Relaxed crystal structures

KPdF3 (Pm-3m), relaxed in r2SCAN:
{"group": "Pm-3m", "cell": {"a": 4.305}, "sites": [["K", "1a", 0, 0, 0], ["Pd", "1b", 0.5, 0.5, 0.5], ["F", "3c", 0, 0.5, 0.5]]}
